Relaxed structures: F-43m ZnTe(110) on I4/m Ba2CaWO6(112)

2 cells of ZnTe(110) on 1 of Ba2CaWO6(112), with [001] along [11-1]; the film is strained by −2.6% and −2.6% in the plane and +2.1% along its normal. The learned potential PET-MAD placed the film on the substrate, for up to three pairs of terminations. DFT then relaxed up to 6 Å on each side of the interface, with the rest of the substrate held and the rest of the film rigid, and the same atoms of each slab alone.

The strained slab of F-43m ZnTe(110) alone (18 Te and 18 Zn atoms), relaxed in r2SCAN+rVV10:
36
Lattice="5.9258 0 0 0 8.3789 0 0 0 32" pbc="T T F"
Te 0.501 2.1 6.996
Te 0.499 6.29 6.996
Zn 5.189 0.007 7.765
Zn 5.189 4.195 7.765
Zn 1.718 2.102 9.319
Zn 1.718 6.292 9.319
Te 3.272 0.005 9.468
Te 3.271 4.197 9.468
Zn 4.724 0 11.646
Te 0.337 2.094 11.587
Zn 4.724 4.189 11.646
Te 0.336 6.283 11.589
Zn 1.744 2.087 13.804
Te 3.276 4.183 13.804
Zn 1.744 6.277 13.804
Te 3.276 8.373 13.804
Te 0.313 2.088 16
Zn 4.707 4.182 16.001
Te 0.313 6.278 16
Zn 4.707 8.372 16.001
Zn 1.744 2.087 18.197
Te 3.276 4.183 18.197
Zn 1.744 6.277 18.197
Te 3.276 8.373 18.197
Te 0.334 2.093 20.413
Zn 4.719 4.186 20.356
Te 0.334 6.282 20.413
Zn 4.719 8.376 20.356
Te 3.264 0.003 22.538
Te 3.264 4.192 22.538
Zn 1.712 2.097 22.684
Zn 1.712 6.287 22.684
Zn 5.182 0.004 24.243
Zn 5.182 4.193 24.243
Te 0.495 2.099 25.004
Te 0.495 6.288 25.004

The interface (14 Ba, 7 Ca, 42 O, 18 Te, 7 W and 18 Zn atoms), relaxed in r2SCAN+rVV10:
106
Lattice="5.9258 0 0 0 8.3789 0 0 0 53.76" pbc="T T F"
O 1.465 4.168 6.904
O 4.47 4.214 6.903
W 0.003 4.184 7.966
O 5.894 2.238 8.156
Ba 2.961 5.981 8.25
O 0.042 6.133 8.171
Ca 0.005 8.377 8.235
Ba 2.973 2.39 8.252
O 1.362 4.155 9.54
O 4.578 4.201 9.539
O 1.643 0.049 9.644
O 4.29 8.356 9.644
Ba 0.008 2.188 11.023
Ba 0.006 6.189 11.026
O 2.92 6.461 11.04
O 3.009 1.911 11.094
Ca 2.969 4.187 11.114
W 2.968 8.374 11.074
O 1.609 0 12.42
O 4.326 8.325 12.42
O 1.363 4.189 12.666
O 4.572 4.244 12.666
Ca 0.004 0 14.025
Ba 2.967 2.095 14.025
O 5.892 2.269 13.987
W 0.004 4.189 14.025
Ba 2.967 6.284 14.025
O 0.042 6.11 14.063
O 1.362 4.135 15.383
O 4.571 4.189 15.383
O 4.325 0 15.629
O 1.608 0.054 15.629
O 2.928 6.458 16.95
W 2.966 0 16.988
O 3.004 1.921 17.026
Ba 0.003 2.095 16.988
Ca 2.966 4.189 16.988
Ba 0.003 6.284 16.988
O 1.607 0 18.346
O 4.324 8.325 18.346
O 1.361 4.189 18.592
O 4.57 4.244 18.592
O 5.89 2.269 19.912
Ca 0.002 0 19.951
Ba 2.965 2.095 19.951
W 0.002 4.189 19.951
O 0.04 6.11 19.989
Ba 2.965 6.284 19.951
O 1.36 4.135 21.309
O 4.569 4.189 21.309
O 4.323 0 21.555
O 1.606 0.054 21.555
Ca 2.98 4.192 22.848
W 2.954 0.007 22.919
O 3.007 1.915 22.939
Ba 0.006 2.127 22.9
Ba 0.007 6.27 22.9
O 2.931 6.473 22.881
O 4.741 4.224 24.24
O 1.608 0.011 24.333
O 4.275 8.339 24.356
O 1.527 4.181 24.52
O 0.04 2.261 25.662
O 0.089 6.125 25.685
Ba 2.904 2.295 25.772
W 5.896 4.195 25.804
Ba 2.904 6.09 25.758
Ca 5.871 0.002 25.864
O 4.391 4.199 26.818
O 1.291 4.176 27.191
Te 4.945 2.029 28.974
Zn 0.548 4.194 28.984
Te 4.95 6.364 28.969
Zn 0.25 0.008 29.855
Te 2.069 4.2 31.178
Zn 3.676 2.158 31.256
Zn 3.678 6.24 31.251
Te 2.196 0.009 31.455
Te 5.081 2.135 33.485
Zn 0.741 4.2 33.453
Te 5.079 6.264 33.484
Zn 0.64 0.009 33.556
Te 2.127 0.01 35.69
Zn 3.658 2.104 35.69
Te 2.127 4.199 35.69
Zn 3.658 6.293 35.69
Zn 0.695 0.009 37.887
Te 5.089 2.104 37.887
Zn 0.695 4.198 37.887
Te 5.089 6.294 37.887
Te 2.127 0.01 40.083
Zn 3.658 2.104 40.083
Te 2.127 4.199 40.083
Zn 3.658 6.293 40.083
Zn 0.683 0.013 42.242
Zn 0.683 4.202 42.242
Te 5.068 2.109 42.299
Te 5.068 6.298 42.299
Te 2.138 0.019 44.425
Te 2.138 4.209 44.425
Zn 3.691 2.113 44.571
Zn 3.691 6.303 44.571
Zn 0.22 0.02 46.13
Zn 0.22 4.209 46.13
Te 4.907 2.115 46.89
Te 4.907 6.305 46.89
